Relaxed structures: P63/mmc Cd(0001) on Fm-3m CeO2(111)

7 cells of Cd(0001) on 4 of CeO2(111), with [1-540] along [10-1]; the film is strained by −2.8% and −2.8% in the plane and +6.0% along its normal. The learned potential PET-MAD placed the film on the substrate, for up to three pairs of terminations. DFT then relaxed up to 6 Å on each side of the interface, with the rest of the substrate held and the rest of the film rigid, and the same atoms of each slab alone.

The interface (Cd35Ce24O48), relaxed in r2SCAN+rVV10:
107
Lattice="7.6681 0 0 -3.8341 6.6408 0 0 0 44.8" pbc="T T F"
O 0.004 0.002 6.564
O 3.838 0.002 6.564
O -1.913 3.322 6.564
O 1.921 3.322 6.564
Ce 1.919 1.106 7.318
Ce 5.753 1.106 7.318
Ce 0.002 4.427 7.318
Ce 3.836 4.427 7.318
O 0.002 2.215 8.117
O 3.836 2.215 8.117
O -1.915 5.535 8.117
O 1.919 5.535 8.117
O 1.918 1.107 9.638
O 5.752 1.107 9.638
O 0.001 4.428 9.638
O 3.835 4.428 9.638
Ce -0.002 2.216 10.434
Ce 3.832 2.216 10.434
Ce -1.919 5.536 10.434
Ce 1.915 5.536 10.434
O 0 0 11.208
O 3.834 0 11.208
O -1.917 3.32 11.208
O 1.917 3.32 11.208
O 0 2.214 12.771
O 3.834 2.214 12.771
O -1.917 5.534 12.771
O 1.917 5.534 12.771
Ce 0 0 13.553
Ce 3.834 0 13.553
Ce -1.917 3.32 13.553
Ce 1.917 3.32 13.553
O 1.917 1.107 14.336
O 5.751 1.107 14.336
O 0 4.427 14.336
O 3.834 4.427 14.336
O 0 0 15.901
O 3.834 0 15.901
O -1.917 3.32 15.901
O 1.917 3.32 15.901
Ce 1.917 1.107 16.684
Ce 5.751 1.107 16.684
Ce 0 4.427 16.684
Ce 3.834 4.427 16.684
O 0 2.214 17.467
O 3.834 2.214 17.467
O -1.917 5.534 17.467
O 1.917 5.534 17.467
O 1.92 1.103 19.048
O 5.753 1.107 19.046
O 0.002 4.424 19.05
O 3.835 4.427 19.051
Ce 0.002 2.217 19.809
Ce 3.836 2.212 19.814
Ce -1.913 5.532 19.809
Ce 1.919 5.526 19.807
O -0.003 0.009 20.632
O 3.847 0.001 20.634
O 1.923 3.305 20.645
O 5.749 3.315 20.641
O -0.004 2.24 22.195
O 3.839 2.206 22.207
O -1.909 5.534 22.163
O 1.926 5.496 22.174
Ce -1.905 3.321 22.929
Ce 1.918 3.317 22.943
Ce -3.832 6.638 22.891
Ce 0.017 6.638 22.912
O 5.778 1.019 23.814
O 1.875 1.112 23.81
O 3.883 4.41 23.804
O -0.023 4.49 23.846
Cd 1.272 0.853 26.047
Cd 4.408 4.582 26.058
Cd -0.419 5.395 26.111
Cd 2.262 6.587 26.066
Cd 3.932 1.698 26.759
Cd -0.991 2.673 26.762
Cd 1.784 3.67 26.836
Cd -2.032 5.831 29.096
Cd 0.147 3.954 29.407
Cd 4.539 0.13 29.497
Cd -0.381 1.071 29.478
Cd 2.339 2.016 29.492
Cd 5.084 3.002 29.54
Cd 2.916 4.898 29.451
Cd 1.232 0.769 32.288
Cd 3.971 1.718 32.288
Cd -0.959 2.667 32.288
Cd 1.78 3.615 32.288
Cd 4.519 4.564 32.288
Cd -0.411 5.513 32.288
Cd 2.328 6.461 32.288
Cd 4.52 0.131 35.226
Cd -0.41 1.08 35.226
Cd 2.329 2.029 35.226
Cd 5.067 2.978 35.226
Cd 0.138 3.926 35.226
Cd 2.877 4.875 35.226
Cd -2.053 5.824 35.226
Cd 1.234 0.768 38.165
Cd 3.972 1.717 38.165
Cd -0.957 2.665 38.165
Cd 1.781 3.614 38.165
Cd 4.52 4.563 38.165
Cd -0.409 5.511 38.165
Cd 2.329 6.46 38.165

The strained slab of P63/mmc Cd(0001) alone (Cd35), relaxed in r2SCAN+rVV10:
35
Lattice="7.6681 0 0 -3.8341 6.6408 0 0 0 25.6" pbc="T T F"
Cd 1.844 3.559 6.939
Cd -0.348 5.457 6.928
Cd 1.297 0.714 6.989
Cd 4.035 1.662 6.96
Cd -0.895 2.611 6.974
Cd 4.583 4.51 6.956
Cd 2.391 6.406 6.952
Cd 4.582 0.085 9.879
Cd -0.349 1.033 9.882
Cd 2.393 1.982 9.908
Cd 5.128 2.931 9.872
Cd 0.199 3.881 9.869
Cd 2.939 4.827 9.873
Cd -1.991 5.774 9.906
Cd 1.299 0.713 12.795
Cd 4.037 1.661 12.795
Cd -0.892 2.61 12.795
Cd 1.846 3.559 12.795
Cd 4.585 4.508 12.795
Cd -0.345 5.456 12.795
Cd 2.394 6.405 12.795
Cd 4.586 0.075 15.733
Cd -0.344 1.024 15.733
Cd 2.395 1.972 15.733
Cd 5.134 2.921 15.733
Cd 0.204 3.87 15.733
Cd 2.943 4.818 15.733
Cd -1.987 5.767 15.733
Cd 1.3 0.711 18.672
Cd 4.038 1.66 18.672
Cd -0.891 2.609 18.672
Cd 1.848 3.558 18.672
Cd 4.586 4.506 18.672
Cd -0.343 5.455 18.672
Cd 2.395 6.404 18.672
